Relaxed point defects in AsNMg3 (Pm-3m)

Each is one defect in a periodic cell, named by the atoms that it adds and removes. Nearby atoms may have rearranged, and its site needn't be the most stable one. Unless it was free, the lattice is the bulk crystal's, which may come from another functional.

One N vacancy (As12Mg36N11, net moment 0.5 μB), relaxed in r2SCAN:
59
Lattice="4.2036 8.4071 4.2036 4.2036 4.2036 -8.4071 -12.6107 0 12.6107" pbc="T T T"
Mg 2.243 4.206 -6.151
As 4.227 8.38 -4.231
Mg 1.943 4.208 -2.255
N 2.104 6.305 -2.104
N 6.309 10.509 -2.105
Mg -1.944 4.193 -1.944
Mg 2.255 8.402 -1.943
As 0.009 4.214 0.009
Mg 2.099 6.17 0
As 4.211 8.405 0.003
Mg -2.255 4.208 1.943
Mg 1.944 8.417 1.944
N -2.121 2.109 2.103
Mg -0.04 2.254 2.089
Mg 0 6.17 2.099
N -2.104 6.305 2.104
N 2.108 6.333 2.108
Mg 4.202 10.35 2.092
N 2.102 10.509 2.102
Mg -6.151 4.206 2.243
Mg -1.943 8.402 2.255
Mg -2.103 2.26 4.205
As -8.382 4.246 4.228
As -4.227 4.231 4.231
Mg -2.1 6.147 4.202
Mg 2.098 6.469 4.206
As -4.231 8.38 4.227
As 0.003 8.405 4.211
Mg 2.092 10.35 4.202
Mg -6.432 4.152 6.179
Mg -2.243 8.405 6.151
N -6.312 2.075 6.299
Mg -4.203 2.237 6.308
Mg -4.164 6.153 6.318
N -2.083 6.298 6.304
Mg 0.006 6.466 6.309
Mg -0.006 10.349 6.302
N -2.105 10.509 6.309
Mg -6.179 8.459 6.432
Mg -6.303 2.237 8.408
As -8.38 4.231 8.384
As -4.212 4.193 8.398
Mg -6.293 6.153 8.447
Mg -2.092 6.464 8.409
As -4.228 8.365 8.382
As -0.003 8.409 8.4
Mg -2.098 10.345 8.404
Mg -6.46 8.405 10.368
N -10.507 2.109 10.49
Mg -8.406 2.26 10.507
Mg -8.408 6.147 10.511
N -6.307 6.298 10.528
Mg -4.202 6.464 10.519
Mg -4.206 10.345 10.512
Mg -10.521 2.254 12.571
Mg -6.302 6.466 12.617
As -4.211 8.409 12.607
Mg -6.309 10.349 12.604
Mg -8.404 6.469 14.709
